Relaxed structures: Zn3Al2Se6

In Zn3Al2Se6, every Zn atom was replaced by Co, Cd or Hg. Each began in the structure of Zn3Al2Se6, and the atoms and the lattice relaxed within its symmetry.

Zn3Al2Se6 (R3), relaxed in HSE06 (VASP):
{"group": "R3", "cell": {"a": 6.905, "c": 19.351}, "sites": [["Al", "3a", 0, 0, 0.1648], ["Al", "3a", 0, 0, 0.5013], ["Se", "3a", 0, 0, 0.2898], ["Se", "3a", 0, 0, 0.6266], ["Se", "3a", 0, 0, 0.9473], ["Se", "9b", 0.0068, 0.3348, 0.1277], ["Zn", "9b", 0.006, 0.315, 0.9998]]}

Zn3Al2Se6 (R3), relaxed in PBEsol (GPAW):
{"group": "R3", "cell": {"a": 6.817, "c": 19.184}, "sites": [["Al", "3a", 0, 0, 0.4998], ["Al", "3a", 0, 0, 0.8356], ["Se", "3a", 0, 0, 0.0543], ["Se", "3a", 0, 0, 0.373], ["Se", "3a", 0, 0, 0.709], ["Se", "9b", 0.0011, 0.3262, 0.2057], ["Zn", "9b", 0.0244, 0.3525, 0.6663]]}

Co3Al2Se6 (R3), spin-polarized, relaxed in PBEsol (GPAW):
{"group": "R3", "cell": {"a": 6.539, "c": 18.686}, "sites": [["Al", "3a", 0, 0, 0.1625], ["Al", "3a", 0, 0, 0.4963], ["Co", "9b", 0.0004, 0.3273, 0.9988], ["Se", "3a", 0, 0, 0.2946], ["Se", "3a", 0, 0, 0.6273], ["Se", "3a", 0, 0, 0.9638], ["Se", "9b", 0.0292, 0.362, 0.4572]]}

Co3Al2Se6 (R3), spin-polarized, relaxed in r2SCAN (VASP):
{"group": "R3", "cell": {"a": 6.828, "c": 19.239}, "sites": [["Al", "3a", 0, 0, 0.5006], ["Al", "3a", 0, 0, 0.8367], ["Co", "9b", 0.0115, 0.3414, 0.6665], ["Se", "3a", 0, 0, 0.044], ["Se", "3a", 0, 0, 0.3749], ["Se", "3a", 0, 0, 0.7107], ["Se", "9b", 0.001, 0.3362, 0.8737]]}

Cd3Al2Se6 (R3), relaxed in HSE06 (VASP):
{"group": "R3", "cell": {"a": 7.29, "c": 20.03}, "sites": [["Al", "3a", 0, 0, 0.4961], ["Al", "3a", 0, 0, 0.8313], ["Cd", "9b", 0.0317, 0.3592, 0.6676], ["Se", "3a", 0, 0, 0.0647], ["Se", "3a", 0, 0, 0.3755], ["Se", "3a", 0, 0, 0.7123], ["Se", "9b", 0.0004, 0.373, 0.2017]]}

Cd3Al2Se6 (R3), relaxed in PBEsol (GPAW):
{"group": "R3", "cell": {"a": 7.193, "c": 19.832}, "sites": [["Al", "3a", 0, 0, 0.1682], ["Al", "3a", 0, 0, 0.503], ["Cd", "9b", 0.0055, 0.305, 0.9995], ["Se", "3a", 0, 0, 0.289], ["Se", "3a", 0, 0, 0.6252], ["Se", "3a", 0, 0, 0.9327], ["Se", "9b", 0.0001, 0.3567, 0.7986]]}

Hg3Al2Se6 (R3), relaxed in PBEsol (GPAW):
{"group": "R3", "cell": {"a": 7.233, "c": 19.88}, "sites": [["Al", "3a", 0, 0, 0.1686], ["Al", "3a", 0, 0, 0.5032], ["Hg", "9b", 0.0066, 0.2985, 0.0004], ["Se", "3a", 0, 0, 0.2886], ["Se", "3a", 0, 0, 0.6246], ["Se", "3a", 0, 0, 0.9283], ["Se", "9b", 0.0005, 0.3563, 0.7993]]}

Hg3Al2Se6 (R3), relaxed in r2SCAN (VASP):
{"group": "R3", "cell": {"a": 7.28, "c": 20.075}, "sites": [["Al", "3a", 0, 0, 0.4961], ["Al", "3a", 0, 0, 0.8311], ["Hg", "9b", 0.0418, 0.3677, 0.666], ["Se", "3a", 0, 0, 0.0701], ["Se", "3a", 0, 0, 0.3764], ["Se", "3a", 0, 0, 0.7129], ["Se", "9b", 0.0324, 0.3334, 0.5343]]}

Cd3Al2Se6 (R3), held on the lattice of Zn3Al2Se6, relaxed in HSE06 (VASP):
{"group": "R3", "cell": {"a": 6.906, "c": 19.352}, "sites": [["Al", "3a", 0, 0, 0.4984], ["Al", "3a", 0, 0, 0.8307], ["Cd", "9b", 0.0403, 0.3711, 0.6654], ["Se", "3a", 0, 0, 0.075], ["Se", "3a", 0, 0, 0.3767], ["Se", "3a", 0, 0, 0.7102], ["Se", "9b", 0.0072, 0.3347, 0.5335]]}

Cd3Al2Se6 (R3), held on the lattice of Zn3Al2Se6, relaxed in PBEsol (GPAW):
{"group": "R3", "cell": {"a": 6.817, "c": 19.183}, "sites": [["Al", "3a", 0, 0, 0.4994], ["Al", "3a", 0, 0, 0.8311], ["Cd", "9b", 0.0444, 0.3752, 0.6647], ["Se", "3a", 0, 0, 0.0775], ["Se", "3a", 0, 0, 0.3763], ["Se", "3a", 0, 0, 0.7089], ["Se", "9b", 0.0086, 0.3401, 0.8668]]}

Cd3Al2Se6 (R3), held on the lattice of Zn3Al2Se6, relaxed in r2SCAN (VASP):
{"group": "R3", "cell": {"a": 6.87, "c": 19.309}, "sites": [["Al", "3a", 0, 0, 0.1695], ["Al", "3a", 0, 0, 0.5016], ["Cd", "9b", 0.0024, 0.293, 0.0016], ["Se", "3a", 0, 0, 0.29], ["Se", "3a", 0, 0, 0.6234], ["Se", "3a", 0, 0, 0.9235], ["Se", "9b", 0.0014, 0.3378, 0.7998]]}
